Relaxed structures: Pnma Pd3B(001) on P43212 Cu2S(100)

2 cells of Pd3B(001) on 2 of Cu2S(100), with [010] along [010]; the film is strained by +4.3% and +1.5% in the plane and −3.0% along its normal. The learned potential PET-MAD placed the film on the substrate, for up to three pairs of terminations. DFT then relaxed up to 6 Å on each side of the interface, with the rest of the substrate held and the rest of the film rigid, and the same atoms of each slab alone.

The interface (20 B, 96 Cu, 60 Pd and 48 S atoms), relaxed in r2SCAN+rVV10:
224
Lattice="7.9366 0 0 0 11.1164 0 0 0 50.4" pbc="T T F"
S 3.111 5.199 7.575
S 7.079 5.199 7.575
Cu 1.087 4.646 8.397
Cu 5.055 4.646 8.397
Cu 2.47 6.883 8.722
Cu 6.438 6.883 8.722
S 1.668 2.598 9.761
S 5.637 2.598 9.761
Cu 3.044 4.659 9.856
Cu 7.012 4.659 9.856
S 1.755 8.557 9.864
S 5.724 8.557 9.864
Cu 0.514 6.674 10.39
Cu 4.482 6.674 10.39
Cu 3.607 1.923 10.522
Cu 7.575 1.923 10.522
Cu 3.752 9.268 10.687
Cu 7.72 9.268 10.687
Cu 1.048 4.15 11.216
Cu 5.016 4.15 11.216
S 3.871 0.056 11.899
S 7.839 0.056 11.899
Cu 2.303 7.587 11.875
Cu 6.271 7.587 11.875
Cu 1.544 1.724 12.067
Cu 5.513 1.724 12.067
S 3.486 5.53 12.097
S 7.454 5.53 12.097
Cu 1.878 10.222 12.639
Cu 5.847 10.222 12.639
Cu 0.033 3.752 13.499
Cu 4.001 3.752 13.499
Cu 3.316 0.922 13.978
Cu 7.284 0.922 13.978
S 1.994 2.779 13.983
S 5.962 2.779 13.983
Cu 0.652 6.48 13.967
Cu 4.62 6.48 13.967
S 1.974 8.337 13.963
S 5.942 8.337 13.963
Cu 0.005 9.259 14.625
Cu 3.974 9.259 14.625
Cu 1.99 4.636 15.305
Cu 5.958 4.636 15.305
S 0.01 0 15.947
S 3.978 0 15.947
Cu 1.332 1.857 15.952
Cu 5.3 1.857 15.952
S 3.958 5.558 15.967
S 7.927 5.558 15.967
Cu 2.636 7.415 15.962
Cu 6.605 7.415 15.962
Cu 1.979 10.194 16.609
Cu 5.947 10.194 16.609
Cu 3.963 3.701 17.289
Cu 7.931 3.701 17.289
Cu 3.316 0.922 17.947
Cu 7.284 0.922 17.947
Cu 0.652 6.48 17.936
Cu 4.62 6.48 17.936
S 1.974 8.337 17.931
S 5.942 8.337 17.931
S 1.994 2.779 17.951
S 5.962 2.779 17.951
Cu 0.005 9.259 18.593
Cu 3.974 9.259 18.593
Cu 1.99 4.636 19.273
Cu 5.958 4.636 19.273
S 0.01 0 19.915
S 3.978 0 19.915
Cu 1.332 1.857 19.92
Cu 5.3 1.857 19.92
S 3.958 5.558 19.935
S 7.927 5.558 19.935
Cu 2.636 7.415 19.931
Cu 6.605 7.415 19.931
Cu 1.979 10.194 20.578
Cu 5.947 10.194 20.578
Cu 3.963 3.701 21.257
Cu 7.931 3.701 21.257
Cu 3.316 0.922 21.915
Cu 7.284 0.922 21.915
S 1.994 2.779 21.919
S 5.962 2.779 21.919
Cu 0.652 6.48 21.904
Cu 4.62 6.48 21.904
S 1.974 8.337 21.899
S 5.942 8.337 21.899
Cu 0.005 9.259 22.562
Cu 3.974 9.259 22.562
Cu 1.99 4.636 23.241
Cu 5.958 4.636 23.241
S 0.01 0 23.884
S 3.978 0 23.884
Cu 1.332 1.857 23.888
Cu 5.3 1.857 23.888
S 3.958 5.558 23.903
S 7.927 5.558 23.903
Cu 2.636 7.415 23.899
Cu 6.605 7.415 23.899
Cu 1.979 10.194 24.546
Cu 5.947 10.194 24.546
Cu 3.963 3.701 25.226
Cu 7.931 3.701 25.226
Cu 3.316 0.922 25.883
Cu 7.284 0.922 25.883
S 1.994 2.779 25.888
S 5.962 2.779 25.888
Cu 0.652 6.48 25.872
Cu 4.62 6.48 25.872
S 1.974 8.337 25.868
S 5.942 8.337 25.868
Cu 3.985 9.376 26.566
Cu 7.89 9.017 26.897
Cu 1.933 4.641 27.181
Cu 5.845 4.52 27.384
S 0.336 0.111 27.726
S 7.832 5.509 27.733
S 4.006 0.102 27.84
Cu 2.826 7.473 27.757
Cu 5.358 1.98 27.949
S 3.884 5.443 27.923
Cu 1.42 2.27 28.079
Cu 5.825 8.146 28.112
Cu 6.147 10.671 28.096
Cu 1.796 9.687 28.533
Cu 0.277 7.316 29.013
Cu 7.267 1.448 29.472
Cu 0.983 4.648 29.513
Cu 2.751 0.766 29.554
S 5.939 3.284 29.76
Cu 4.187 6.729 29.84
Cu 3.625 4.222 30.034
S 2.185 7.97 29.988
S 6.156 7.661 30.233
S 1.86 2.731 30.292
Cu 5.744 9.753 30.91
S 7.728 10.912 30.942
Cu 4.616 2.024 30.998
Cu 1.84 9.948 31.094
Cu 7.687 6.173 31.17
Cu 2.335 5.938 31.333
S 3.934 11.027 31.28
Cu 7.535 3.719 31.371
B 7.698 0.663 32.567
Pd 3.628 3.83 32.679
Pd 1.17 2.204 32.825
Pd 6.228 7.833 32.84
Pd 1.185 7.846 32.864
Pd 3.724 9.306 32.932
Pd 6.246 2.147 32.952
B 7.641 6.38 33.185
Pd 6.198 4.937 33.344
Pd 1.121 4.951 33.354
Pd 3.721 0.995 33.473
Pd 3.706 6.54 33.46
Pd 6.279 10.53 33.532
Pd 1.188 10.561 33.553
B 7.673 3.373 33.947
B 7.688 9.01 33.993
B 3.753 4.707 34.546
B 3.729 10.224 34.775
Pd 7.739 1.443 35.127
Pd 7.667 7.053 35.144
Pd 2.348 3.078 35.151
Pd 5.087 3.096 35.182
Pd 2.329 8.588 35.23
Pd 5.111 8.585 35.228
Pd 5.132 0.305 35.838
Pd 2.321 5.81 35.785
Pd 5.119 5.826 35.801
Pd 2.354 0.305 35.853
Pd 7.691 4.235 35.86
Pd 7.686 9.79 35.929
B 3.723 1.9 36.306
B 3.712 7.396 36.316
B 7.689 0.656 37.083
B 7.692 6.184 37.097
Pd 1.161 2.251 37.521
Pd 6.291 2.258 37.515
Pd 3.717 3.846 37.453
Pd 1.156 7.77 37.539
Pd 6.291 7.784 37.544
Pd 3.722 9.393 37.457
Pd 3.729 1.054 38.244
Pd 1.154 5.012 38.168
Pd 6.298 5.028 38.183
Pd 3.729 6.612 38.244
Pd 1.154 10.571 38.168
Pd 6.298 10.586 38.183
B 7.695 3.425 38.607
B 7.695 8.983 38.607
B 3.724 4.645 39.386
B 3.724 10.203 39.386
Pd 7.69 1.458 39.814
Pd 7.69 7.016 39.814
Pd 2.326 3.069 39.855
Pd 5.123 3.064 39.852
Pd 2.326 8.628 39.855
Pd 5.123 8.622 39.852
Pd 2.341 0.302 40.498
Pd 5.103 0.297 40.508
Pd 2.341 5.86 40.498
Pd 5.103 5.855 40.508
Pd 7.694 4.263 40.562
Pd 7.694 9.821 40.562
B 3.722 1.946 41.071
B 3.722 7.504 41.071
B 7.695 0.716 41.777
B 7.695 6.275 41.777
Pd 3.726 3.799 42.142
Pd 3.726 9.357 42.142
Pd 1.189 2.238 42.28
Pd 6.26 2.24 42.278
Pd 1.189 7.796 42.28
Pd 6.26 7.798 42.278
B 7.691 3.613 42.695
B 7.691 9.171 42.695
Pd 1.191 5.054 42.828
Pd 6.263 5.059 42.831
Pd 1.191 10.613 42.828
Pd 6.263 10.618 42.831
Pd 3.726 1.018 42.857
Pd 3.726 6.577 42.857

The strained slab of Pnma Pd3B(001) alone (20 B and 60 Pd atoms), relaxed in r2SCAN+rVV10:
80
Lattice="7.9366 0 0 0 11.1164 0 0 0 23.04" pbc="T T F"
Pd 6.251 2.283 6.549
Pd 3.722 3.795 6.544
Pd 6.251 7.841 6.55
Pd 3.723 9.353 6.544
Pd 1.198 2.282 6.552
Pd 1.198 7.84 6.551
B 7.692 0.839 6.658
B 7.692 6.397 6.657
Pd 1.189 5.024 7.111
Pd 6.257 5.026 7.109
Pd 1.189 10.582 7.11
Pd 6.257 10.584 7.109
Pd 3.725 1.044 7.251
Pd 3.725 6.602 7.25
B 7.691 3.479 7.581
B 7.692 9.037 7.581
B 3.725 4.73 8.321
B 3.725 10.288 8.322
Pd 7.692 1.483 8.797
Pd 7.692 7.041 8.797
Pd 2.334 3.078 8.883
Pd 5.112 3.077 8.879
Pd 2.334 8.636 8.883
Pd 5.111 8.635 8.879
Pd 2.325 0.288 9.509
Pd 5.125 0.287 9.513
Pd 7.688 4.244 9.549
Pd 2.325 5.846 9.509
Pd 5.125 5.845 9.512
Pd 7.688 9.802 9.549
B 3.724 1.879 9.986
B 3.724 7.438 9.986
B 7.689 0.642 10.739
B 7.689 6.201 10.739
Pd 3.725 3.852 11.136
Pd 3.725 9.41 11.136
Pd 1.151 2.247 11.201
Pd 6.297 2.258 11.197
Pd 1.151 7.805 11.201
Pd 6.297 7.816 11.197
Pd 1.151 5.024 11.846
Pd 1.151 10.582 11.846
Pd 3.727 1.065 11.921
Pd 6.296 5.04 11.86
Pd 3.727 6.624 11.921
Pd 6.296 10.598 11.86
B 7.692 3.437 12.284
B 7.692 8.995 12.284
B 3.721 4.657 13.063
B 3.721 10.215 13.063
Pd 7.688 1.47 13.491
Pd 2.324 3.081 13.532
Pd 5.12 3.076 13.53
Pd 7.688 7.028 13.491
Pd 2.324 8.639 13.532
Pd 5.12 8.634 13.53
Pd 2.339 0.314 14.176
Pd 5.101 0.309 14.185
Pd 7.692 4.275 14.239
Pd 2.339 5.872 14.176
Pd 5.101 5.867 14.185
Pd 7.692 9.833 14.239
B 3.719 1.957 14.748
B 3.719 7.516 14.748
B 7.693 0.728 15.454
B 7.693 6.287 15.454
Pd 3.724 3.811 15.819
Pd 3.724 9.369 15.819
Pd 1.187 2.249 15.957
Pd 6.258 2.252 15.955
Pd 1.187 7.808 15.957
Pd 6.258 7.81 15.955
B 7.689 3.625 16.372
B 7.689 9.183 16.372
Pd 3.724 1.03 16.535
Pd 1.189 5.066 16.505
Pd 6.261 5.071 16.508
Pd 3.724 6.588 16.535
Pd 1.189 10.624 16.505
Pd 6.261 10.63 16.508
